Relaxed structures: MgMn2O8

In MgMn2O8, every Mg atom was replaced by Ca, Sr or Ba. Each began in the structure of MgMn2O8, and the atoms and the lattice relaxed within its symmetry.

MgMn2O8 (P-3m1), relaxed in r2SCAN+D3(BJ) (our DFT code):
{"group": "P-3m1", "cell": {"a": 5.544, "c": 5.603}, "sites": [["Mg", "1a", 0, 0, 0], ["Mn", "2d", "1/3", "2/3", 0.3011], ["O", "2d", "1/3", "2/3", 0.5806], ["O", "6i", 0.1758, 0.3516, 0.2082]]}

MgMn2O8 (P-3m1), relaxed in rVV10 (VASP):
{"group": "P-3m1", "cell": {"a": 5.625, "c": 5.511}, "sites": [["Mg", "1a", 0, 0, 0], ["Mn", "2d", "1/3", "2/3", 0.3077], ["O", "2d", "1/3", "2/3", 0.5986], ["O", "6i", 0.1745, 0.349, 0.2124]]}

CaMn2O8 (P-3m1), relaxed in rVV10 (VASP):
{"group": "P-3m1", "cell": {"a": 6.086, "c": 4.959}, "sites": [["Ca", "1a", 0, 0, 0], ["Mn", "2d", "1/3", "2/3", 0.3612], ["O", "2d", "1/3", "2/3", 0.6854], ["O", "6i", 0.1865, 0.3731, 0.2558]]}

SrMn2O8 (P-3m1), unstable to distortion according to a learned potential, relaxed in rVV10 (VASP):
{"group": "P-3m1", "cell": {"a": 6.293, "c": 4.939}, "sites": [["Mn", "2d", "1/3", "2/3", 0.3857], ["O", "2d", "1/3", "2/3", 0.7121], ["O", "6i", 0.1916, 0.3833, 0.2786], ["Sr", "1a", 0, 0, 0]]}

BaMn2O8 (P-3m1), unstable to distortion according to a learned potential, relaxed in rVV10 (VASP):
{"group": "P-3m1", "cell": {"a": 6.483, "c": 4.979}, "sites": [["Ba", "1a", 0, 0, 0], ["Mn", "2d", "1/3", "2/3", 0.4077], ["O", "2d", "1/3", "2/3", 0.7322], ["O", "6i", 0.196, 0.392, 0.3005]]}
